Relaxed structures from a DFT study of an adatom of B on free-standing monolayer h-BN

They can include metastable forms and reference structures, such as a clean host or a free molecule. Learned potentials proposed many of the starting structures, and made any amorphous part.

A slab (B145N144, charge -1), relaxed in r2SCAN+rVV10:
289
Lattice="29.9931 0 0 -14.9966 25.9748 0 0 0 16" pbc="T T F"
N -4.998 10.1 7.034
N -2.499 10.1 7.024
N 0 10.1 7.024
N 2.499 10.1 7.034
N 4.998 10.101 7.046
N 22.495 10.101 7.045
B -6.247 10.82 7.029
B -3.748 10.819 7.018
B -1.25 10.819 7.012
B 1.249 10.819 7.018
B 3.748 10.82 7.03
B 6.247 10.822 7.041
B 8.747 10.824 7.047
B 11.247 10.825 7.05
B 16.247 10.825 7.05
B 18.747 10.824 7.047
B 21.247 10.822 7.04
N -6.248 12.265 7.012
N -3.749 12.265 7
N -1.25 12.265 6.995
N 1.249 12.265 7
N 3.749 12.265 7.013
N 6.248 12.266 7.026
N 8.748 12.268 7.037
N 11.247 12.269 7.043
N 13.747 12.269 7.044
N 16.246 12.269 7.042
N 18.746 12.268 7.036
N 21.246 12.266 7.025
B -7.497 12.987 7.015
B -4.998 12.986 7.001
B -2.499 12.985 6.992
B 0 12.985 6.992
B 2.499 12.986 7.002
B 4.998 12.987 7.016
B 7.498 12.989 7.03
B 9.997 12.991 7.04
B 12.497 12.992 7.045
B 14.997 12.992 7.045
B 17.496 12.991 7.039
B 19.996 12.989 7.029
N -7.498 14.43 7.012
N -4.998 14.43 6.996
N -2.499 14.429 6.986
N 0 14.429 6.987
N 2.499 14.43 6.997
N 4.998 14.43 7.013
N 7.498 14.432 7.029
N 9.998 14.434 7.043
N 12.497 14.435 7.05
N 14.997 14.435 7.05
N 17.496 14.434 7.043
N 19.996 14.432 7.029
B -8.747 15.153 7.025
B -6.248 15.151 7.006
B -3.749 15.15 6.992
B -1.25 15.15 6.987
B 1.249 15.15 6.993
B 3.748 15.151 7.007
B 6.248 15.153 7.025
B 8.748 15.156 7.042
B 18.746 15.156 7.042
N -8.747 16.595 7.036
N -6.247 16.594 7.014
N -3.748 16.594 6.998
N -1.25 16.594 6.992
N 1.249 16.594 6.998
N 3.748 16.594 7.015
N 6.247 16.595 7.036
B -7.497 17.317 7.033
B -4.998 17.316 7.012
B -2.499 17.315 7
B 0 17.315 7
B 2.499 17.316 7.013
B 4.998 17.317 7.034
N -4.997 18.758 7.028
N -2.499 18.758 7.013
N -0.001 18.758 7.013
N 2.498 18.758 7.028
B -3.748 19.48 7.029
B -1.25 19.48 7.021
B 1.249 19.48 7.03
N -3.747 20.922 7.049
N -1.25 20.922 7.039
N 1.248 20.922 7.049
B 9.998 -0.001 7.134
B 12.497 -0.001 7.105
B 14.996 -0.001 7.104
B 17.495 -0.001 7.134
N 9.999 1.442 7.142
N 12.498 1.443 7.112
N 14.996 1.443 7.112
N 17.494 1.442 7.141
B 11.247 2.164 7.124
B 13.747 2.164 7.11
B 16.247 2.164 7.124
N 11.248 3.608 7.121
N 13.747 3.608 7.108
N 16.246 3.608 7.12
B 9.996 4.328 7.13
B 12.497 4.329 7.108
B 14.997 4.329 7.108
B 17.498 4.328 7.129
N 7.498 5.772 7.139
N 9.998 5.773 7.113
N 12.497 5.773 7.097
N 14.997 5.773 7.097
N 17.496 5.773 7.112
N 19.995 5.772 7.138
B -3.746 6.487 7.133
B -1.25 6.486 7.124
B 1.247 6.487 7.133
B 3.745 6.489 7.141
B 6.245 6.491 7.132
B 8.745 6.493 7.112
B 11.246 6.494 7.095
B 13.747 6.494 7.089
B 16.247 6.494 7.095
B 18.748 6.493 7.111
B 21.249 6.491 7.13
B 23.748 6.489 7.14
N -3.749 7.935 7.079
N -1.25 7.935 7.072
N 1.249 7.935 7.08
N 3.749 7.936 7.091
N 6.248 7.936 7.093
N 8.748 7.937 7.086
N 11.247 7.938 7.078
N 13.747 7.938 7.074
N 16.246 7.938 7.077
N 18.746 7.937 7.085
N 21.246 7.936 7.092
N 23.745 7.936 7.09
B -4.997 8.654 7.067
B -2.498 8.653 7.056
B -0.001 8.653 7.057
B 2.497 8.654 7.068
B 4.996 8.656 7.076
B 7.496 8.657 7.077
B 9.996 8.659 7.072
B 12.497 8.66 7.068
B 14.997 8.66 7.068
B 17.497 8.659 7.072
B 19.998 8.657 7.076
B 22.497 8.656 7.075
N 7.498 10.102 7.053
N 9.997 10.103 7.055
N 12.497 10.103 7.055
N 14.997 10.103 7.054
N 17.496 10.103 7.054
N 19.996 10.102 7.052
B 13.747 10.826 7.05
B 11.247 15.158 7.054
B 13.747 15.159 7.058
B 16.246 15.158 7.054
N 8.747 16.598 7.057
N 11.247 16.6 7.073
N 13.747 16.601 7.077
N 16.246 16.6 7.073
N 18.746 16.598 7.057
B -9.997 17.32 7.058
B 7.498 17.32 7.058
B 9.998 17.324 7.08
B 12.497 17.327 7.092
B 14.996 17.327 7.092
B 17.496 17.324 7.08
N -9.995 18.76 7.084
N -7.496 18.759 7.053
N 4.996 18.759 7.053
N 7.496 18.76 7.084
N 9.996 18.763 7.113
N 12.497 18.766 7.128
N 14.997 18.766 7.128
N 17.498 18.763 7.113
B -11.246 19.486 7.12
B -8.746 19.483 7.085
B -6.247 19.481 7.052
B 3.748 19.481 7.052
B 6.247 19.483 7.084
B 8.747 19.486 7.119
B 11.247 19.492 7.149
B 16.247 19.492 7.15
N -8.743 20.923 7.119
N -6.245 20.922 7.077
N 3.746 20.922 7.077
N 6.243 20.923 7.118
B -7.496 21.646 7.114
B -4.998 21.645 7.074
B -2.499 21.645 7.053
B 0 21.645 7.053
B 2.498 21.645 7.074
B 4.997 21.646 7.114
N -7.492 23.087 7.146
N -4.996 23.087 7.097
N -2.498 23.087 7.072
N -0.001 23.087 7.072
N 2.496 23.087 7.097
N 4.993 23.087 7.146
B -6.247 23.809 7.132
B -3.748 23.809 7.092
B -1.25 23.809 7.079
B 1.249 23.809 7.092
B 3.747 23.809 7.132
N -3.747 25.252 7.109
N -1.25 25.252 7.094
N 1.248 25.252 7.108
B 7.5 -0.001 7.196
B 19.994 -0.001 7.195
N 7.502 1.442 7.204
N 19.992 1.442 7.203
B 6.246 2.162 7.244
B 8.747 2.163 7.168
B 18.747 2.163 7.167
B 21.248 2.162 7.243
N 6.25 3.607 7.217
N 8.749 3.607 7.158
N 18.745 3.607 7.157
N 21.243 3.607 7.216
B -0.002 4.318 7.241
B 4.993 4.324 7.221
B 7.495 4.327 7.171
B 19.999 4.327 7.17
B 22.5 4.324 7.22
B 25 4.323 7.249
B 27.496 4.318 7.241
N -2.499 5.77 7.155
N 0 5.77 7.155
N 2.5 5.772 7.169
N 4.999 5.771 7.164
N 22.495 5.771 7.162
N 24.994 5.772 7.168
B 13.747 19.496 7.153
N -11.242 20.924 7.165
N 8.743 20.924 7.164
N 11.244 20.928 7.209
N 13.747 20.933 7.208
N 16.25 20.928 7.21
B -9.994 21.648 7.168
B 7.495 21.648 7.167
B -12.493 21.654 7.223
B 9.994 21.654 7.222
N -9.988 23.086 7.219
N 7.488 23.086 7.219
B -8.744 23.81 7.2
B 6.245 23.81 7.199
N -8.74 25.251 7.23
N -6.244 25.252 7.153
N 3.745 25.252 7.152
N 6.24 25.251 7.229
B 5.001 -0.002 7.299
B 22.492 -0.002 7.298
N 5.005 1.442 7.309
N 22.488 1.442 7.308
N -1.25 3.606 7.278
N 1.253 3.611 7.298
N 3.752 3.607 7.282
N 23.742 3.607 7.28
N 26.241 3.611 7.297
B 2.494 4.323 7.25
B 12.494 21.661 7.253
B 14.999 21.661 7.253
N -12.485 23.085 7.302
N 9.985 23.085 7.301
N 12.491 23.094 7.344
N 15.003 23.094 7.344
B -11.241 23.812 7.297
B 8.742 23.812 7.296
B 1.238 2.159 7.445
B 3.742 2.158 7.358
B 23.751 2.158 7.357
B 26.256 2.159 7.444
B -13.731 23.826 7.424
B 11.232 23.826 7.424
B 13.747 23.814 7.35
N -11.232 25.249 7.353
N 8.732 25.249 7.352
N 13.747 25.255 7.407
N 2.51 1.444 7.471
N 24.983 1.444 7.47
B 28.743 2.154 7.458
B -12.493 25.966 7.487
B 9.993 25.966 7.486
N 0.012 1.463 7.552
N 27.482 1.463 7.551
N -13.704 25.233 7.612
N 11.204 25.233 7.612
B -14.972 25.96 7.886
B 12.472 25.96 7.886
B 13.747 25.709 9.014
